Crystal record: CsRbAu2H6 (I-4m2)

This crystal was modelled from CsAuH3 (I4/mmm; itself a constructed crystal) by replacing 50% of the Cs by Rb in an ordered pattern.

Method
We optimised the atoms and lattice with plane-wave r2SCAN in our DFT code, keeping the symmetry. We then ran the hybrid HSE06 (our DFT code) on the result.

Computing times, on virtual CPUs of a shared AMD EPYC server
Method | k-points | One run
r2SCAN (our DFT code) | 6×6×6 | 60 s on 1 CPU
r2SCAN+D3(BJ) (our DFT code) | 6×6×6 | 40 s on 1 CPU
HSE06 (our DFT code) | 3×3×3 | 38 s on 1 CPU
HISS (our DFT code) | 3×3×3 | 44 s on 1 CPU
HSE06+BSE (VASP) | 6×6×6 | not given
One run is the wall time to compute the 10-atom cell from scratch, at fixed geometry with those k-points, plus any analysis of its bands, orbitals and charges, which differs between methods. The time of a method with +BSE in its name includes its semilocal bands and screening, but not the run whose gap it borrows.

Structure
The crystal is tetragonal (I-4m2). Its primitive cell in JSON:
{"lattice_angstrom": [[-3.1436, 3.1436, 4.4589], [3.1436, -3.1436, 4.4589], [3.1436, 3.1436, -4.4589]], "species": ["H", "H", "H", "H", "H", "H", "Rb", "Cs", "Au", "Au"], "fractional": [[0.1851, 0.1851, 0.0], [0.8149, 0.8149, 0.0], [0.3155, 0.3155, 0.631], [0.6845, 0.6845, 0.369], [0.3155, 0.6845, 0.0], [0.6845, 0.3155, 0.0], [0.75, 0.25, 0.5], [0.25, 0.75, 0.5], [0.0, 0.0, 0.0], [0.5, 0.5, 0.0]]}

Stability
At 0 K, r2SCAN finds no imaginary vibration at the zone centre, though the machine-learned potential SevenNet-0 finds it unstable, with imaginary vibration at the zone centre (down to 57i cm⁻¹). Its r2SCAN energy of mixing from CsAuH3 and RbAuH3 in the I4/mmm structure is +5 meV/atom.

Properties
Method | Band gap (eV) | Formation energy (eV/atom) | Volume per atom (Å³) | Mean static permittivity
r2SCAN | 3.00 | −0.250 | 17.63 | 8.1
HSE06 | 3.51 | n/a | n/a | n/a

In r2SCAN the valence edge is mainly H s, Au s and Au d. BLYP in the program VASP disagrees on the volume per atom, giving 20.69 Å³. The machine-learned potential SevenNet-0 disagrees on the volume per atom, giving 14.81 Å³. Excitons were added by the Bethe-Salpeter equation (HSE06+BSE, in VASP), on r2SCAN bands moved rigidly to the gap of HSE06. In tests, such excitons' binding energies lay 10 to 90% above those of published calculations. The ions are held still. In a polar crystal their screening weakens the real binding, at times severalfold if it is well under 1 eV. The equation's k-mesh and limited bands can put its refractive index 5% off, or 10% near the absorption edge. HSE06's gap is often 1 to 3 eV too narrow in a wide-gap crystal, and about 1 eV in a thin film, which puts the excitons too low by as much, and an index up to 15% too high. In HSE06+BSE, the lowest direct exciton's binding energy is 0.52 eV, the lowest bright exciton's energy is 3.01 eV and the mean refractive index at 589 nm is 2.59. The binding energy counts from the smallest direct gap, and that exciton is bright.